Relaxed crystal structures

Pd2SnBi2 (Pnnm), relaxed in r2SCAN+rVV10:
{"group": "Pnnm", "cell": {"a": 6.145, "b": 18.341, "c": 4.082}, "sites": [["Pd", "4g", -0.0067, 0.1768, 0], ["Pd", "4g", 0.1218, 0.3369, 0], ["Sn", "4g", 0.4094, 0.2259, 0], ["Bi", "4g", 0.2873, 0.9394, 0], ["Bi", "4g", 0.3028, 0.5927, 0]]}

Pd2SnBi2 (P-3m1), relaxed in r2SCAN+rVV10:
{"group": "P-3m1", "cell": {"a": 4.344, "c": 7.473}, "sites": [["Sn", "1a", 0, 0, 0], ["Pd", "2d", "1/3", "2/3", 0.1234], ["Bi", "2d", "1/3", "2/3", 0.6857]]}

Pd2Tl2Sn (P-3m1), no spin, relaxed in r2SCAN+rVV10:
{"group": "P-3m1", "cell": {"a": 4.643, "c": 5.708}, "sites": [["Sn", "1a", 0, 0, 0], ["Pd", "2d", "1/3", "2/3", 0.1315], ["Tl", "2d", "1/3", "2/3", 0.6339]]}

Pd2SnBi2 (Cmcm), relaxed in r2SCAN+rVV10:
{"group": "Cmcm", "cell": {"a": 3.921, "b": 21.25, "c": 5.588}, "sites": [["Pd", "8f", 0, 0.1663, 0.0005], ["Sn", "4c", 0, 0.7253, 0.25], ["Bi", "4c", 0, 0.0492, 0.25], ["Bi", "4c", 0, 0.4059, 0.25]]}

Pd2SnBi2 (C2/m), relaxed in r2SCAN+rVV10:
{"group": "C2/m", "cell": {"a": 19.8, "b": 4.323, "c": 5.607, "beta": 109.89}, "sites": [["Pd", "4i", 0.3113, 0, 0.3226], ["Pd", "4i", 0.8437, 0, 0.0443], ["Sn", "4i", 0.2792, 0, 0.764], ["Bi", "4i", 0.4485, 0, 0.2045], ["Bi", "4i", 0.8974, 0, 0.6124]]}

Pd2SnBi2 (P21/m), relaxed in r2SCAN+rVV10:
{"group": "P2_1/m", "cell": {"a": 5.718, "b": 4.273, "c": 18.905, "beta": 100.07}, "sites": [["Pd", "2e", 0.1799, 0.25, 0.0088], ["Sn", "2e", 0.6615, 0.25, 0.0573], ["Sn", "2e", 0.1773, 0.75, 0.109], ["Pd", "2e", 0.7459, 0.75, 0.1494], ["Pd", "2e", 0.4183, 0.25, 0.1694], ["Bi", "2e", 0.9836, 0.25, 0.2318], ["Bi", "2e", 0.5336, 0.75, 0.276], ["Bi", "2e", 0.0575, 0.75, 0.3852], ["Bi", "2e", 0.6001, 0.25, 0.4362], ["Pd", "2e", 0.151, 0.25, 0.4855]]}

Pd2SnBi2 (P21/m), relaxed in r2SCAN+rVV10:
{"group": "P2_1/m", "cell": {"a": 5.838, "b": 4.189, "c": 74.123, "beta": 90.37}, "sites": [["Pd", "2e", 0.1819, 0.25, 0.0015], ["Sn", "2e", 0.619, 0.25, 0.0152], ["Sn", "2e", 0.119, 0.75, 0.0262], ["Pd", "2e", 0.6852, 0.75, 0.04], ["Pd", "2e", 0.321, 0.25, 0.0428], ["Sn", "2e", 0.8869, 0.25, 0.0567], ["Sn", "2e", 0.3894, 0.75, 0.0677], ["Pd", "2e", 0.8265, 0.75, 0.0816], ["Pd", "2e", 0.1895, 0.25, 0.0841], ["Sn", "2e", 0.6254, 0.25, 0.0981], ["Sn", "2e", 0.1287, 0.75, 0.1091], ["Pd", "2e", 0.6893, 0.75, 0.1227], ["Pd", "2e", 0.3306, 0.25, 0.126], ["Sn", "2e", 0.8935, 0.25, 0.1391], ["Sn", "2e", 0.4021, 0.75, 0.1515], ["Pd", "2e", 0.8465, 0.75, 0.1627], ["Pd", "2e", 0.1938, 0.25, 0.1672], ["Bi", "2e", 0.6496, 0.25, 0.183], ["Bi", "2e", 0.1358, 0.75, 0.1939], ["Bi", "2e", 0.6773, 0.75, 0.2207], ["Bi", "2e", 0.1617, 0.25, 0.2341], ["Pd", "2e", 0.6361, 0.25, 0.246], ["Pd", "2e", 0.9545, 0.75, 0.254], ["Bi", "2e", 0.4247, 0.75, 0.2651], ["Bi", "2e", 0.9072, 0.25, 0.2796], ["Bi", "2e", 0.4218, 0.25, 0.3034], ["Bi", "2e", 0.8962, 0.75, 0.3183], ["Pd", "2e", 0.374, 0.75, 0.3287], ["Pd", "2e", 0.6874, 0.25, 0.338], ["Bi", "2e", 0.1646, 0.25, 0.3483], ["Bi", "2e", 0.6421, 0.75, 0.3634], ["Bi", "2e", 0.1542, 0.75, 0.3867], ["Bi", "2e", 0.6318, 0.25, 0.4017], ["Pd", "2e", 0.1091, 0.25, 0.412], ["Pd", "2e", 0.4223, 0.75, 0.4214], ["Bi", "2e", 0.8991, 0.75, 0.4317], ["Bi", "2e", 0.3767, 0.25, 0.4467], ["Bi", "2e", 0.8883, 0.25, 0.47], ["Bi", "2e", 0.3666, 0.75, 0.485], ["Pd", "2e", 0.8434, 0.75, 0.4954]]}

Pd2SnBi2 (Cmc21), relaxed in r2SCAN+rVV10:
{"group": "Cmc2_1", "cell": {"a": 4.19, "b": 18.552, "c": 5.824}, "sites": [["Pd", "4a", 0, 0.1612, 0], ["Pd", "4a", 0, 0.3208, 0.1503], ["Sn", "4a", 0, 0.2757, 0.7077], ["Bi", "4a", 0, 0.096, 0.4503], ["Bi", "4a", 0, 0.4438, 0.4384]]}

Pd2SnBi2 (Pnma), relaxed in r2SCAN+rVV10:
{"group": "Pnma", "cell": {"a": 19.04, "b": 4.299, "c": 5.691}, "sites": [["Pd", "4c", 0.1638, 0.25, 0.903], ["Pd", "4c", 0.317, 0.25, 0.0531], ["Sn", "4c", 0.275, 0.25, 0.601], ["Bi", "4c", 0.0992, 0.25, 0.376], ["Bi", "4c", 0.4354, 0.25, 0.3446]]}
